Relaxed crystal structures

Ba (Fm-3m), relaxed in r2SCAN:
{"group": "Fm-3m", "cell": {"a": 6.449}, "sites": [["Ba", "4a", 0, 0, 0]]}

K2Ba2Pt3 (I213), relaxed in r2SCAN:
{"group": "I2_13", "cell": {"a": 9.504}, "sites": [["Ba", "8a", 0.0626, 0.0626, 0.0626], ["K", "8a", 0.3276, 0.3276, 0.3276], ["Pt", "12b", 0.3443, 0, 0.25]]}

Ba2Sn (Fm-3m), relaxed in r2SCAN:
{"group": "Fm-3m", "cell": {"a": 8.425}, "sites": [["Sn", "4a", 0, 0, 0], ["Ba", "8c", 0.25, 0.25, 0.25]]}

Ba3PtSn (Pnma), relaxed in r2SCAN:
{"group": "Pnma", "cell": {"a": 8.785, "b": 11.81, "c": 8.104}, "sites": [["Pt", "4b", 0, 0, 0.5], ["Sn", "4c", 0.0831, 0.25, 0.9737], ["Ba", "4c", 0.4667, 0.25, 0.108], ["Ba", "8d", 0.3108, 0.0576, 0.6854]]}

BaSrSn (P4/nmm), relaxed in r2SCAN:
{"group": "P4/nmm", "origin": 2, "cell": {"a": 5.444, "c": 8.652}, "sites": [["Sr", "2a", 0.75, 0.25, 0], ["Sn", "2c", 0.25, 0.25, 0.2346], ["Ba", "2c", 0.25, 0.25, 0.6348]]}

BaMgSn (P4/nmm), relaxed in r2SCANh:
{"group": "P4/nmm", "origin": 2, "cell": {"a": 4.939, "c": 8.167}, "sites": [["Mg", "2a", 0.75, 0.25, 0], ["Sn", "2c", 0.25, 0.25, 0.2106], ["Ba", "2c", 0.25, 0.25, 0.6693]]}

Ba2CaMgSn2 (P-4m2), relaxed in r2SCAN:
{"group": "P-4m2", "cell": {"a": 5.091, "c": 8.338}, "sites": [["Ca", "1a", 0, 0, 0], ["Mg", "1b", 0.5, 0.5, 0], ["Sn", "2g", 0, 0.5, 0.2208], ["Ba", "2g", 0, 0.5, 0.6573]]}
